Relaxed structures: Pm-3m CsPbBr3(110) on P63/m Ba4Ta2O9(10-10)

2 cells of CsPbBr3(110) on 1 of Ba4Ta2O9(10-10), with [001] along [1-210]; the film is strained by +3.2% and −1.3% in the plane and +0.3% along its normal. The learned potential PET-MAD placed the film on the substrate, for up to three pairs of terminations. DFT then relaxed up to 6 Å on each side of the interface, with the rest of the substrate held and the rest of the film rigid, and the same atoms of each slab alone.

The interface (32 Ba, 30 Br, 10 Cs, 72 O, 10 Pb and 16 Ta atoms), relaxed in r2SCAN+rVV10:
170
Lattice="6.0694 0 0 0 16.4172 0 0 0 56" pbc="T T F"
O 5.56 9.933 6.998
Ba 3.077 10.426 7.003
Ba 3.089 14.191 7.002
O 5.569 14.692 7.005
O 1.23 12.307 7.627
O 4.557 12.311 8.068
Ta 0.007 10.805 8.547
Ta 0.015 13.809 8.549
O 1.645 9.925 9.005
O 1.654 14.685 9.009
O 4.831 10.023 9.759
O 4.841 14.597 9.762
O 0.296 12.307 10.12
Ba 3.052 8.214 10.408
Ba 3.039 12.316 10.388
Ba 3.061 16.407 10.4
Ba 3.114 4.103 10.75
O 5.847 4.1 10.737
O 1.495 1.842 11.108
O 1.492 6.356 11.107
O 4.533 1.688 11.606
O 4.531 6.513 11.607
Ta 0.064 2.595 12.07
Ta 0.062 5.605 12.073
Ba 6.059 10.38 12.083
Ba 6.061 14.256 12.085
O 2.642 9.966 12.213
O 2.644 14.663 12.213
O 1.482 4.101 12.759
O 4.198 12.313 12.857
O 4.834 4.1 13.108
O 1.576 12.313 13.36
O 0.415 1.774 13.758
O 0.415 6.435 13.758
Ba 3.035 2.171 13.868
Ba 3.035 6.038 13.868
Ta 3.035 10.827 13.868
Ta 3.035 13.799 13.868
O 4.665 9.983 14.329
O 4.665 14.643 14.329
O 1.82 9.983 15.049
O 1.82 14.643 15.049
O 3.325 12.313 15.385
Ba 0 0 15.62
Ba 0 4.104 15.62
Ba 0 8.209 15.62
Ba 0 12.313 15.62
O 2.745 4.104 15.855
O 4.249 1.774 16.191
O 4.249 6.435 16.191
O 1.405 1.774 16.911
O 1.405 6.435 16.911
Ta 3.035 2.618 17.372
Ta 3.035 5.59 17.372
Ba 3.035 10.379 17.372
Ba 3.035 14.246 17.372
O 5.654 9.983 17.482
O 5.654 14.643 17.482
O 4.494 4.104 17.88
O 1.169 12.313 18.114
O 1.866 4.104 18.382
O 4.61 12.313 18.616
O 3.45 1.774 19.014
O 3.45 6.435 19.014
Ba 0 2.171 19.124
Ba 0 6.038 19.124
Ta 0 10.827 19.124
Ta 0 13.799 19.124
O 1.63 9.983 19.585
O 1.63 14.643 19.585
O 4.855 9.983 20.305
O 4.855 14.643 20.305
O 0.29 12.313 20.642
Ba 3.035 0 20.876
Ba 3.035 4.104 20.876
Ba 3.035 8.209 20.876
Ba 3.035 12.313 20.876
O 5.779 4.104 21.111
O 1.214 1.774 21.447
O 1.214 6.435 21.447
O 4.439 1.774 22.167
O 4.439 6.435 22.167
Ta 0 2.618 22.628
Ta 0 5.59 22.628
Ba 0 10.379 22.628
Ba 0 14.246 22.628
O 2.619 9.983 22.738
O 2.619 14.643 22.738
O 1.453 4.105 23.178
O 4.249 12.308 23.354
O 4.881 4.105 23.649
O 1.557 12.313 23.754
O 0.384 1.767 24.283
O 0.379 6.441 24.29
Ba 3.034 2.121 24.356
Ba 3.039 6.128 24.356
Ta 2.994 10.814 24.413
Ta 2.992 13.8 24.409
O 4.588 9.878 24.847
O 4.594 14.727 24.842
O 1.572 10.072 25.393
O 1.58 14.546 25.399
O 3.323 12.307 25.746
Ba 6.037 12.315 25.845
Ba 6.067 4.141 26.067
Ba 6.069 16.311 26.116
Ba 6.068 8.32 26.169
O 2.793 4.116 26.392
O 4.281 6.475 26.84
O 4.332 1.758 26.917
O 1.392 1.819 27.248
O 1.361 6.404 27.326
Ta 2.969 2.632 27.84
Ta 2.98 5.629 27.868
O 4.357 4.122 28.497
O 1.618 4.116 28.795
Br 0.324 9.598 29.319
Br 0.261 15.025 29.253
Ba 5.955 2.002 29.359
Ba 5.981 6.158 29.507
O 3.146 1.965 29.634
O 3.238 6.311 29.625
Pb 2.731 4.074 30.831
Pb 0.543 12.308 30.919
Br 3.698 12.327 31.243
Cs 3.546 8.785 31.443
Cs 3.444 15.888 31.394
Br 5.418 3.897 31.869
Br 1.188 6.62 32.737
Br 0.6 14.289 33.075
Br 1.77 1.966 33.176
Br 0.741 10.555 33.26
Cs 4.075 4.086 35.196
Pb 1.041 8.19 35.196
Br 4.075 8.19 35.196
Cs 4.075 12.294 35.196
Pb 1.041 16.398 35.196
Br 4.075 16.398 35.196
Br 1.041 2.033 37.282
Br 1.041 6.138 37.282
Br 1.041 10.242 37.282
Br 1.041 14.346 37.282
Pb 1.041 4.086 39.367
Br 4.075 4.086 39.367
Cs 4.075 8.19 39.367
Pb 1.041 12.294 39.367
Br 4.075 12.294 39.367
Cs 4.075 16.398 39.367
Br 1.041 2.033 41.453
Br 1.041 6.138 41.453
Br 1.041 10.242 41.453
Br 1.041 14.346 41.453
Cs 4.075 4.086 43.539
Pb 1.041 8.19 43.539
Br 4.075 8.19 43.539
Cs 4.075 12.294 43.539
Pb 1.041 16.398 43.539
Br 4.075 16.398 43.539
Br 1.039 2.57 45.184
Br 1.039 10.779 45.184
Br 1.039 6.412 45.881
Br 1.039 14.621 45.881
Cs 4.079 0.015 47.263
Cs 4.079 8.224 47.263
Br 4.072 3.914 47.404
Br 4.072 12.122 47.404
Pb 1.054 3.745 47.74
Pb 1.054 11.954 47.74
Br 1.047 1.22 48.932
Br 1.047 9.429 48.932

The strained slab of Pm-3m CsPbBr3(110) alone (30 Br, 10 Cs and 10 Pb atoms), relaxed in r2SCAN+rVV10:
50
Lattice="6.0694 0 0 0 16.4172 0 0 0 33.6" pbc="T T F"
Br 1.083 1.22 7.229
Br 1.083 9.43 7.229
Pb 1.087 3.737 8.426
Pb 1.087 11.945 8.427
Br 4.116 3.912 8.766
Br 4.116 12.12 8.766
Cs 4.116 0.01 8.906
Cs 4.116 8.219 8.905
Br 1.079 6.401 10.298
Br 1.079 14.61 10.298
Br 1.085 2.558 10.985
Br 1.085 10.766 10.985
Cs 4.119 4.079 12.635
Pb 1.085 8.183 12.635
Br 4.119 8.183 12.635
Cs 4.119 12.288 12.635
Pb 1.085 16.392 12.635
Br 4.119 16.392 12.635
Br 1.085 2.027 14.721
Br 1.085 6.131 14.721
Br 1.085 10.235 14.721
Br 1.085 14.34 14.721
Pb 1.085 4.079 16.806
Br 4.119 4.079 16.806
Cs 4.119 8.183 16.806
Pb 1.085 12.288 16.806
Br 4.119 12.288 16.806
Cs 4.119 16.392 16.806
Br 1.085 2.027 18.892
Br 1.085 6.131 18.892
Br 1.085 10.235 18.892
Br 1.085 14.34 18.892
Cs 4.119 4.079 20.978
Pb 1.085 8.183 20.978
Br 4.119 8.183 20.978
Cs 4.119 12.288 20.978
Pb 1.085 16.392 20.978
Br 4.119 16.392 20.978
Br 1.083 2.563 22.623
Br 1.083 10.772 22.623
Br 1.083 6.406 23.32
Br 1.083 14.614 23.32
Cs 4.123 0.008 24.703
Cs 4.123 8.217 24.703
Br 4.116 3.907 24.843
Br 4.116 12.116 24.843
Pb 1.098 3.739 25.179
Pb 1.098 11.947 25.179
Br 1.091 1.214 26.371
Br 1.091 9.422 26.371
